Relaxed surfaces of TaSr5SbN4 (P4/nmm)

Miller indices refer to the conventional cell with roughly a = 8.8 Å, c = 6.5 Å. A slab's termination, or an adsorbate's site, needn't be the most stable one. Unless it was free, the lattice is the bulk crystal's, which may come from another functional.

A (102) slab (32 N, 8 Sb, 40 Sr and 8 Ta atoms), relaxed in r2SCAN+rVV10 with the first 36 atoms held:
88
Lattice="8.7307 0 0 0 18.6854 0 0 0 27.8318" pbc="T T F"
N 4.365 5.326 11.678
Sb 0 7.162 11.906
Sr 0 16.507 11.914
N 2.731 16.568 12.073
N 6 16.568 12.073
Sr 2.183 0.328 12.362
Sr 6.548 0.328 12.362
Sr 2.183 9.671 12.362
Sr 6.548 9.671 12.362
N 1.634 2.774 12.651
N 7.096 2.774 12.651
Sr 4.365 2.835 12.81
Sb 4.365 12.18 12.817
N 0 14.016 13.045
Ta 4.365 16.974 13.139
N 4.365 0.222 13.623
Sr 2.183 5.591 13.916
Sr 6.548 5.591 13.916
Sr 2.183 14.934 13.916
Sr 6.548 14.934 13.916
N 0 10.961 14.209
Ta 0 12.894 14.693
N 4.365 15.852 14.786
Sr 0 8.348 15.022
Sb 0 17.688 15.014
N 2.731 8.409 15.181
N 6 8.409 15.181
Sr 2.183 1.512 15.47
Sr 6.548 1.512 15.47
Sr 2.183 10.855 15.47
Sr 6.548 10.855 15.47
N 1.634 13.3 15.759
N 7.096 13.3 15.759
Sb 4.365 4.021 15.925
Sr 4.365 13.361 15.918
N 0 5.857 16.153
Sr 2.995 13.712 7.449
Sr 4.394 4.866 7.526
N 8.651 9.566 8.122
Sb 8.663 13.999 8.299
Sr 8.154 1.208 8.868
Sr 0.184 5.667 9.014
N 2.751 5.998 9.006
N 5.747 6.145 9.02
Sr 1.934 8.613 9.041
Sr 6.621 8.581 9.05
Sb 4.73 1.659 9.165
Ta 8.643 11.12 9.166
N 4.075 13.795 9.455
Sr 4.274 11.154 9.844
N 0.024 3.421 9.916
Sr 4.243 16.242 10.021
N 6.969 10.92 10.139
Ta 4.238 6.617 10.19
N 1.578 10.892 10.168
Sr 2.536 3.82 10.387
N 4.232 8.575 10.42
Sr 6.39 4.256 10.568
Sr 6.421 13.485 10.61
Sr 1.85 13.322 10.999
N 8.711 0.637 11.123
Ta 0.003 2.504 11.698
Ta 4.368 8.679 16.134
N 4.346 10.546 16.708
Sr 6.215 16.546 16.833
Sr 2.056 16.383 17.222
Sr 2.025 6.927 17.264
N 8.598 2.608 17.412
Sr 6.902 7.363 17.444
Ta 8.603 4.566 17.642
N 2.604 0.263 17.692
N 5.943 0.291 17.664
Sr 8.608 13.627 17.811
N 4.389 7.762 17.915
Sr 8.64 0.029 17.988
N 8.44 16.073 18.377
Ta 4.277 0.063 18.665
Sb 0.365 9.524 18.667
Sr 2.256 2.602 18.782
Sr 6.299 2.57 18.791
N 1.382 5.038 18.812
N 7.116 5.185 18.826
Sr 4.549 5.516 18.818
Sr 3.789 9.975 18.964
Sb 4.298 15.87 19.533
N 4.286 1.617 19.71
Sr 0.028 6.317 20.306
Sr 7.36 16.156 20.383

A (102) slab (32 N, 8 Sb, 40 Sr and 8 Ta atoms), relaxed in r2SCAN+rVV10 with the first 40 atoms held:
88
Lattice="8.7307 0 0 0 18.6854 0 0 0 29.5727" pbc="T T F"
N 0 2.802 11.972
Ta 0 4.736 12.455
N 4.365 7.694 12.549
Sr 0 0.19 12.784
Sb 0 9.529 12.777
N 2.731 0.25 12.944
N 6 0.25 12.944
Sr 2.183 2.696 13.232
Sr 6.548 2.696 13.232
Sr 2.183 12.039 13.232
Sr 6.548 12.039 13.232
N 1.634 5.142 13.521
N 7.096 5.142 13.521
Sr 4.365 5.202 13.681
Sb 4.365 14.548 13.688
N 0 16.384 13.916
Ta 4.365 0.656 14.009
N 4.365 2.589 14.493
Sr 2.183 7.959 14.786
Sr 6.548 7.959 14.786
Sr 2.183 17.302 14.786
Sr 6.548 17.302 14.786
N 0 13.329 15.079
Ta 0 15.262 15.563
N 4.365 18.22 15.657
Sb 0 1.371 15.885
Sr 0 10.716 15.892
N 2.731 10.777 16.052
N 6 10.777 16.052
Sr 2.183 3.88 16.34
Sr 6.548 3.88 16.34
Sr 2.183 13.223 16.34
Sr 6.548 13.223 16.34
N 1.634 15.668 16.629
N 7.096 15.668 16.629
Sb 4.365 6.389 16.796
Sr 4.365 15.729 16.789
N 0 8.225 17.024
Ta 4.365 11.183 17.117
N 4.365 13.116 17.601
N 0 13.858 8.221
Sr 1.921 15.098 8.297
Sr 6.809 15.098 8.297
Sr 2.401 10.928 9.385
Sr 6.33 10.928 9.385
N 0 11.087 9.558
Sb 0 17.531 9.654
Sr 0 8.424 9.931
Ta 0 12.985 9.917
N 2.758 8.679 10.123
N 5.973 8.679 10.123
Sr 2.176 1.268 10.398
Sr 6.555 1.268 10.398
Sb 4.365 3.586 10.562
Sr 4.365 13.361 10.75
N 1.763 13.577 10.678
N 6.968 13.577 10.678
N 0 5.965 10.977
Sr 2.45 6.348 11.079
Sr 6.281 6.348 11.079
Ta 4.365 9.053 11.16
N 4.365 11.069 11.428
Sr 1.769 15.684 11.948
Sr 6.962 15.684 11.948
Sr 2.445 8.759 17.574
Sr 6.286 8.759 17.574
Sr 2.648 0.431 17.704
Sr 6.083 0.431 17.704
N 2.631 2.922 18.512
N 6.1 2.922 18.512
N 0 5.389 18.809
N 4.365 10.026 18.781
Sr 0 2.847 18.921
Ta 0 7.371 18.866
Sr 1.948 15.205 19.074
Sr 6.783 15.205 19.074
Sb 0 12.59 19.201
N 4.365 0.684 19.504
Ta 4.365 2.666 19.454
N 1.701 7.96 19.732
N 7.029 7.96 19.732
Sr 2.359 5.226 19.755
Sr 6.371 5.226 19.755
Sb 4.365 17.348 20.016
Sr 4.365 7.881 20.274
Sr 2.214 10.502 20.304
Sr 6.517 10.502 20.304
N 4.365 4.168 20.624
